Relaxed structures from a DFT study of these cases:
- interstitial Rh in CoSi2 (Fm-3m)
- Rh on Co's site in CoSi2 (Fm-3m)
- Rh on Si's site in CoSi2 (Fm-3m)

They can include metastable forms and reference structures, such as a clean host or a free molecule. Learned potentials proposed many of the starting structures, and made any amorphous part.

A periodic cell (Co64RhSi128), relaxed in r2SCAN:
193
Lattice="0 10.632 10.632 10.632 0 10.632 10.632 10.632 0" pbc="T T T"
Co 7.974 7.974 0.003
Co 2.658 2.658 0.051
Si 1.236 1.236 1.236
Si 4.08 4.08 1.236
Si 6.653 6.653 1.332
Si 9.295 9.295 1.332
Co 2.658 0.051 2.658
Co 0.051 2.658 2.658
Rh 2.658 2.658 2.658
Co 5.265 2.658 2.658
Co 2.658 5.265 2.658
Si 6.649 3.986 3.986
Si 3.986 6.649 3.986
Si 9.304 6.644 3.983
Si 6.653 6.653 3.984
Si 6.644 9.304 3.983
Si 9.295 9.295 3.984
Si 11.962 9.299 3.986
Si 9.299 11.962 3.986
Si 4.08 1.236 4.08
Si 1.236 4.08 4.08
Si 4.08 4.08 4.08
Si 11.868 11.868 4.08
Co 2.658 2.658 5.265
Co 10.632 5.316 5.316
Co 7.974 7.974 5.313
Co 5.316 10.632 5.316
Co 5.353 5.353 5.353
Co 10.595 10.595 5.353
Si 3.986 3.986 6.649
Si 9.304 3.983 6.644
Si 9.305 6.643 6.643
Si 11.965 6.644 6.644
Si 3.983 9.304 6.644
Si 6.643 9.305 6.643
Si 6.644 11.965 6.644
Si 11.962 11.962 6.649
Si 14.618 11.962 6.649
Si 11.962 14.618 6.649
Si 6.653 1.332 6.653
Si 6.653 3.984 6.653
Si 1.332 6.653 6.653
Si 3.984 6.653 6.653
Si 6.665 6.665 6.665
Si 9.282 9.282 6.665
Si 11.964 9.295 6.653
Si 14.615 9.295 6.653
Si 9.295 11.964 6.653
Si 9.295 14.615 6.653
Co 7.974 0.003 7.974
Co 7.974 5.313 7.974
Co 0.003 7.974 7.974
Co 5.313 7.974 7.974
Co 10.635 7.974 7.974
Co 15.945 7.974 7.974
Co 7.974 10.635 7.974
Co 13.29 10.639 7.97
Co 10.639 13.29 7.97
Co 15.941 13.29 7.97
Co 7.974 15.945 7.974
Co 13.29 15.941 7.97
Si 9.295 1.332 9.295
Si 6.644 3.983 9.304
Si 9.295 3.984 9.295
Si 11.962 3.986 9.299
Si 3.983 6.644 9.304
Si 6.643 6.643 9.305
Si 9.282 6.665 9.282
Si 11.964 6.653 9.295
Si 14.615 6.653 9.295
Si 1.332 9.295 9.295
Si 3.984 9.295 9.295
Si 6.665 9.282 9.282
Si 9.305 9.305 9.305
Si 11.965 9.304 9.304
Si 14.615 9.304 9.304
Si 17.275 9.305 9.305
Si 3.986 11.962 9.299
Si 6.653 11.964 9.295
Si 9.304 11.965 9.304
Si 11.961 11.961 9.308
Si 14.619 11.961 9.308
Si 17.276 11.965 9.304
Si 6.653 14.615 9.295
Si 9.304 14.615 9.304
Si 11.961 14.619 9.308
Si 14.619 14.619 9.308
Si 9.305 17.275 9.305
Si 11.965 17.276 9.304
Co 5.316 5.316 10.632
Co 10.595 5.353 10.595
Co 7.974 7.974 10.635
Co 13.29 7.97 10.639
Co 5.353 10.595 10.595
Co 10.632 10.632 10.632
Co 15.948 10.632 10.632
Co 7.97 13.29 10.639
Co 13.29 13.29 10.633
Co 18.609 13.29 10.639
Co 10.632 15.948 10.632
Co 13.29 18.609 10.639
Si 11.868 4.08 11.868
Si 4.08 11.868 11.868
Si 9.299 3.986 11.962
Si 6.644 6.644 11.965
Si 11.962 6.649 11.962
Si 14.618 6.649 11.962
Si 9.295 6.653 11.964
Si 3.986 9.299 11.962
Si 6.653 9.295 11.964
Si 9.304 9.304 11.965
Si 11.961 9.308 11.961
Si 14.619 9.308 11.961
Si 17.276 9.304 11.965
Si 6.649 11.962 11.962
Si 9.308 11.961 11.961
Si 11.961 11.961 11.961
Si 14.619 11.961 11.961
Si 17.272 11.961 11.961
Si 19.931 11.962 11.962
Si 6.649 14.618 11.962
Si 9.308 14.619 11.961
Si 11.961 14.619 11.961
Si 14.619 14.619 11.961
Si 17.272 14.619 11.961
Si 9.304 17.276 11.965
Si 11.961 17.272 11.961
Si 14.619 17.272 11.961
Si 11.962 19.931 11.962
Co 10.639 7.97 13.29
Co 15.941 7.97 13.29
Co 7.97 10.639 13.29
Co 13.29 10.633 13.29
Co 18.609 10.639 13.29
Co 10.633 13.29 13.29
Co 15.947 13.29 13.29
Co 7.97 15.941 13.29
Co 13.29 15.947 13.29
Co 18.609 15.941 13.29
Co 10.639 18.609 13.29
Co 15.941 18.609 13.29
Si 11.962 6.649 14.618
Si 9.295 6.653 14.615
Si 6.653 9.295 14.615
Si 9.304 9.304 14.615
Si 11.961 9.308 14.619
Si 14.619 9.308 14.619
Si 6.649 11.962 14.618
Si 9.308 11.961 14.619
Si 11.961 11.961 14.619
Si 14.619 11.961 14.619
Si 17.272 11.961 14.619
Si 9.308 14.619 14.619
Si 11.961 14.619 14.619
Si 14.619 14.619 14.619
Si 17.272 14.619 14.619
Si 19.931 14.618 14.618
Si 11.961 17.272 14.619
Si 14.619 17.272 14.619
Si 17.276 17.276 14.615
Si 14.618 19.931 14.618
Co 7.974 7.974 15.945
Co 13.29 7.97 15.941
Co 10.632 10.632 15.948
Co 7.97 13.29 15.941
Co 13.29 13.29 15.947
Co 18.609 13.29 15.941
Co 15.948 15.948 15.948
Co 13.29 18.609 15.941
Co 21.227 15.985 15.985
Co 15.985 21.227 15.985
Si 9.305 9.305 17.275
Si 11.965 9.304 17.276
Si 9.304 11.965 17.276
Si 11.961 11.961 17.272
Si 14.619 11.961 17.272
Si 11.961 14.619 17.272
Si 14.619 14.619 17.272
Si 17.276 14.615 17.276
Si 14.615 17.276 17.276
Si 17.275 17.275 17.275
Si 19.914 17.297 17.297
Si 17.297 19.914 17.297
Co 13.29 10.639 18.609
Co 10.639 13.29 18.609
Co 15.941 13.29 18.609
Co 13.29 15.941 18.609
Si 11.962 11.962 19.931
Si 14.618 14.618 19.931
Si 17.297 17.297 19.914
Si 19.914 19.914 19.914
Co 15.985 15.985 21.227
Co 21.227 21.227 21.227

A periodic cell (Co63RhSi128), relaxed in r2SCAN:
192
Lattice="0 10.632 10.632 10.632 0 10.632 10.632 10.632 0" pbc="T T T"
Rh 0 0 0
Co 2.672 2.672 0
Co 5.316 5.316 0
Co 7.96 7.96 0
Si 3.994 3.994 1.334
Si 6.638 6.638 1.334
Si 1.394 1.394 1.394
Si 9.238 9.238 1.394
Co 2.672 0 2.672
Co 0 2.672 2.672
Co 5.319 2.659 2.659
Co 2.659 5.319 2.659
Co 7.973 5.313 2.659
Co 5.313 7.973 2.659
Co 10.632 7.96 2.672
Co 7.96 10.632 2.672
Si 3.994 1.334 3.994
Si 1.334 3.994 3.994
Si 3.988 3.988 3.988
Si 6.644 3.987 3.987
Si 3.987 6.644 3.987
Si 6.644 6.644 3.988
Si 9.298 6.638 3.994
Si 6.638 9.298 3.994
Si 9.301 9.301 3.998
Si 11.963 9.301 3.998
Si 9.301 11.963 3.998
Si 11.963 11.963 3.998
Co 5.316 0 5.316
Co 2.659 2.659 5.319
Co 7.973 2.659 5.313
Co 0 5.316 5.316
Co 5.316 5.316 5.316
Co 10.632 5.316 5.316
Co 2.659 7.973 5.313
Co 7.973 7.973 5.319
Co 13.291 7.973 5.319
Co 5.316 10.632 5.316
Co 10.632 10.632 5.317
Co 7.973 13.291 5.319
Si 6.638 1.334 6.638
Si 3.987 3.987 6.644
Si 6.644 3.988 6.644
Si 9.298 3.994 6.638
Si 1.334 6.638 6.638
Si 3.988 6.644 6.644
Si 6.644 6.644 6.644
Si 9.304 6.646 6.646
Si 11.96 6.646 6.646
Si 3.994 9.298 6.638
Si 6.646 9.304 6.646
Si 9.302 9.302 6.648
Si 11.961 9.302 6.648
Si 14.618 9.304 6.646
Si 6.646 11.96 6.646
Si 9.302 11.961 6.648
Si 11.961 11.961 6.648
Si 14.618 11.96 6.646
Si 9.304 14.618 6.646
Si 11.96 14.618 6.646
Co 7.96 0 7.96
Co 5.313 2.659 7.973
Co 10.632 2.672 7.96
Co 2.659 5.313 7.973
Co 7.973 5.319 7.973
Co 13.291 5.319 7.973
Co 0 7.96 7.96
Co 5.319 7.973 7.973
Co 10.632 7.975 7.975
Co 15.945 7.973 7.973
Co 2.672 10.632 7.96
Co 7.975 10.632 7.975
Co 13.289 10.632 7.975
Co 5.319 13.291 7.973
Co 10.632 13.289 7.975
Co 7.973 15.945 7.973
Si 9.238 1.394 9.238
Si 1.394 9.238 9.238
Si 6.638 3.994 9.298
Si 9.301 3.998 9.301
Si 11.963 3.998 9.301
Si 3.994 6.638 9.298
Si 6.646 6.646 9.304
Si 9.302 6.648 9.302
Si 11.961 6.648 9.302
Si 14.618 6.646 9.304
Si 3.998 9.301 9.301
Si 6.648 9.302 9.302
Si 9.303 9.303 9.303
Si 11.961 9.303 9.303
Si 14.616 9.302 9.302
Si 17.266 9.301 9.301
Si 3.998 11.963 9.301
Si 6.648 11.961 9.302
Si 9.303 11.961 9.303
Si 11.961 11.961 9.303
Si 14.616 11.961 9.302
Si 17.266 11.963 9.301
Si 6.646 14.618 9.304
Si 9.302 14.616 9.302
Si 11.961 14.616 9.302
Si 14.618 14.618 9.304
Si 9.301 17.266 9.301
Si 11.963 17.266 9.301
Co 7.96 2.672 10.632
Co 5.316 5.316 10.632
Co 10.632 5.317 10.632
Co 2.672 7.96 10.632
Co 7.975 7.975 10.632
Co 13.289 7.975 10.632
Co 5.317 10.632 10.632
Co 10.632 10.632 10.632
Co 15.947 10.632 10.632
Co 7.975 13.289 10.632
Co 13.289 13.289 10.632
Co 10.632 15.947 10.632
Si 9.301 3.998 11.963
Si 11.963 3.998 11.963
Si 6.646 6.646 11.96
Si 9.302 6.648 11.961
Si 11.961 6.648 11.961
Si 14.618 6.646 11.96
Si 3.998 9.301 11.963
Si 6.648 9.302 11.961
Si 9.303 9.303 11.961
Si 11.961 9.303 11.961
Si 14.616 9.302 11.961
Si 17.266 9.301 11.963
Si 3.998 11.963 11.963
Si 6.648 11.961 11.961
Si 9.303 11.961 11.961
Si 11.961 11.961 11.961
Si 14.616 11.961 11.961
Si 17.266 11.963 11.963
Si 19.87 12.026 12.026
Si 6.646 14.618 11.96
Si 9.302 14.616 11.961
Si 11.961 14.616 11.961
Si 14.618 14.618 11.96
Si 17.27 14.626 11.966
Si 9.301 17.266 11.963
Si 11.963 17.266 11.963
Si 14.626 17.27 11.966
Si 12.026 19.87 12.026
Co 7.973 5.319 13.291
Co 5.319 7.973 13.291
Co 10.632 7.975 13.289
Co 7.975 10.632 13.289
Co 13.289 10.632 13.289
Co 10.632 13.289 13.289
Co 15.945 13.291 13.291
Co 13.291 15.945 13.291
Si 9.304 6.646 14.618
Si 11.96 6.646 14.618
Si 6.646 9.304 14.618
Si 9.302 9.302 14.616
Si 11.961 9.302 14.616
Si 14.618 9.304 14.618
Si 6.646 11.96 14.618
Si 9.302 11.961 14.616
Si 11.961 11.961 14.616
Si 14.618 11.96 14.618
Si 17.27 11.966 14.626
Si 9.304 14.618 14.618
Si 11.96 14.618 14.618
Si 14.619 14.619 14.619
Si 17.276 14.62 14.62
Si 19.93 14.626 14.626
Si 11.966 17.27 14.626
Si 14.62 17.276 14.62
Si 17.276 17.276 14.619
Si 14.626 19.93 14.626
Co 7.973 7.973 15.945
Co 10.632 10.632 15.947
Co 13.291 13.291 15.945
Co 15.948 15.948 15.948
Si 9.301 9.301 17.266
Si 11.963 9.301 17.266
Si 9.301 11.963 17.266
Si 11.963 11.963 17.266
Si 14.626 11.966 17.27
Si 11.966 14.626 17.27
Si 14.62 14.62 17.276
Si 17.276 14.619 17.276
Si 14.619 17.276 17.276
Si 17.276 17.276 17.276
Si 19.93 17.27 17.27
Si 17.27 19.93 17.27
Si 12.026 12.026 19.87
Si 14.626 14.626 19.93
Si 17.27 17.27 19.93
Si 19.87 19.87 19.87

A periodic cell (Co64RhSi127), relaxed in r2SCAN:
192
Lattice="0 10.632 10.632 10.632 0 10.632 10.632 10.632 0" pbc="T T T"
Rh 1.329 1.329 1.329
Si 4.006 4.006 1.32
Si 6.645 6.645 1.329
Si 9.284 9.284 1.32
Co 5.307 2.658 2.658
Co 2.658 5.307 2.658
Co 7.974 5.316 2.658
Co 5.316 7.974 2.658
Co 10.632 7.983 2.658
Co 7.983 10.632 2.658
Si 4.006 1.32 4.006
Si 1.32 4.006 4.006
Si 3.99 3.99 3.99
Si 6.646 3.987 3.987
Si 3.987 6.646 3.987
Si 6.645 6.645 3.985
Si 9.303 6.644 3.987
Si 6.644 9.303 3.987
Si 9.299 9.299 3.99
Si 11.97 9.284 4.006
Si 9.284 11.97 4.006
Si 11.961 11.961 4.011
Co 2.658 2.658 5.307
Co 7.974 2.658 5.316
Co 5.317 5.317 5.317
Co 10.632 5.316 5.316
Co 2.658 7.974 5.316
Co 7.973 7.973 5.317
Co 5.316 10.632 5.316
Co 10.632 10.632 5.307
Si 6.645 1.329 6.645
Si 3.987 3.987 6.646
Si 6.645 3.985 6.645
Si 9.303 3.987 6.644
Si 1.329 6.645 6.645
Si 3.985 6.645 6.645
Si 6.645 6.645 6.645
Si 9.305 6.645 6.645
Si 11.961 6.645 6.645
Si 3.987 9.303 6.644
Si 6.645 9.305 6.645
Si 9.303 9.303 6.646
Si 11.96 9.301 6.648
Si 14.617 9.305 6.646
Si 6.645 11.961 6.645
Si 9.301 11.96 6.648
Si 14.621 11.961 6.648
Si 9.305 14.617 6.646
Si 11.961 14.621 6.648
Si 11.961 11.961 6.65
Co 5.316 2.658 7.974
Co 10.632 2.658 7.983
Co 2.658 5.316 7.974
Co 7.973 5.317 7.973
Co 5.317 7.973 7.973
Co 10.632 7.974 7.974
Co 15.947 7.975 7.975
Co 2.658 10.632 7.983
Co 7.974 10.632 7.974
Co 13.288 10.634 7.974
Co 10.634 13.288 7.974
Co 7.975 15.947 7.975
Si 9.284 1.32 9.284
Si 6.644 3.987 9.303
Si 9.299 3.99 9.299
Si 11.97 4.006 9.284
Si 3.987 6.644 9.303
Si 6.645 6.645 9.305
Si 9.303 6.646 9.303
Si 11.96 6.648 9.301
Si 14.617 6.646 9.305
Si 1.32 9.284 9.284
Si 3.99 9.299 9.299
Si 6.646 9.303 9.303
Si 9.302 9.302 9.302
Si 11.962 9.302 9.302
Si 14.619 9.303 9.303
Si 17.276 9.305 9.305
Si 4.006 11.97 9.284
Si 6.648 11.96 9.301
Si 9.302 11.962 9.302
Si 11.961 11.961 9.306
Si 14.62 11.96 9.302
Si 17.274 11.961 9.301
Si 6.646 14.617 9.305
Si 9.303 14.619 9.303
Si 11.96 14.62 9.302
Si 14.62 14.62 9.302
Si 9.305 17.276 9.305
Si 11.961 17.274 9.301
Co 7.983 2.658 10.632
Co 5.316 5.316 10.632
Co 10.632 5.307 10.632
Co 2.658 7.983 10.632
Co 7.974 7.974 10.632
Co 13.288 7.974 10.634
Co 5.307 10.632 10.632
Co 10.631 10.631 10.631
Co 15.948 10.634 10.634
Co 7.974 13.288 10.634
Co 13.291 13.291 10.631
Co 10.634 15.948 10.634
Si 9.284 4.006 11.97
Si 11.961 4.011 11.961
Si 6.645 6.645 11.961
Si 9.301 6.648 11.96
Si 14.621 6.648 11.961
Si 11.961 6.65 11.961
Si 4.006 9.284 11.97
Si 6.648 9.301 11.96
Si 9.302 9.302 11.962
Si 11.961 9.306 11.961
Si 14.62 9.302 11.96
Si 17.274 9.301 11.961
Si 4.011 11.961 11.961
Si 6.65 11.961 11.961
Si 9.306 11.961 11.961
Si 11.961 11.961 11.961
Si 14.616 11.961 11.961
Si 17.272 11.961 11.961
Si 19.911 11.961 11.961
Si 6.648 14.621 11.961
Si 9.302 14.62 11.96
Si 11.961 14.616 11.961
Si 14.62 14.62 11.962
Si 17.274 14.621 11.96
Si 9.301 17.274 11.961
Si 11.961 17.272 11.961
Si 14.621 17.274 11.96
Si 11.961 19.911 11.961
Co 10.634 7.974 13.288
Co 7.974 10.634 13.288
Co 13.291 10.631 13.291
Co 10.631 13.291 13.291
Co 15.948 13.288 13.288
Co 21.247 13.307 13.307
Co 13.288 15.948 13.288
Co 18.6 15.954 13.294
Co 15.954 18.6 13.294
Co 13.307 21.247 13.307
Si 9.305 6.646 14.617
Si 11.961 6.648 14.621
Si 6.646 9.305 14.617
Si 9.303 9.303 14.619
Si 11.96 9.302 14.62
Si 14.62 9.302 14.62
Si 6.648 11.961 14.621
Si 9.302 11.96 14.62
Si 11.961 11.961 14.616
Si 14.62 11.962 14.62
Si 17.274 11.96 14.621
Si 9.302 14.62 14.62
Si 11.962 14.62 14.62
Si 14.619 14.619 14.619
Si 17.276 14.617 14.617
Si 19.933 14.621 14.621
Si 11.96 17.274 14.621
Si 14.617 17.276 14.617
Si 17.277 17.277 14.626
Si 14.621 19.933 14.621
Co 7.975 7.975 15.947
Co 10.634 10.634 15.948
Co 13.288 13.288 15.948
Co 15.947 15.947 15.947
Co 18.6 13.294 15.954
Co 21.26 15.954 15.954
Co 13.294 18.6 15.954
Co 15.954 21.26 15.954
Si 9.305 9.305 17.276
Si 11.961 9.301 17.274
Si 9.301 11.961 17.274
Si 11.961 11.961 17.272
Si 14.621 11.96 17.274
Si 11.96 14.621 17.274
Si 14.617 14.617 17.276
Si 17.277 14.626 17.277
Si 14.626 17.277 17.277
Si 17.277 17.277 17.277
Si 19.928 17.277 17.277
Si 17.277 19.928 17.277
Co 15.954 13.294 18.6
Co 13.294 15.954 18.6
Co 21.26 18.6 18.6
Co 18.6 21.26 18.6
Si 11.961 11.961 19.911
Si 14.621 14.621 19.933
Si 17.277 17.277 19.928
Si 19.933 19.933 19.933
Co 13.307 13.307 21.247
Co 21.247 21.247 21.247
Co 15.954 15.954 21.26
Co 18.6 18.6 21.26
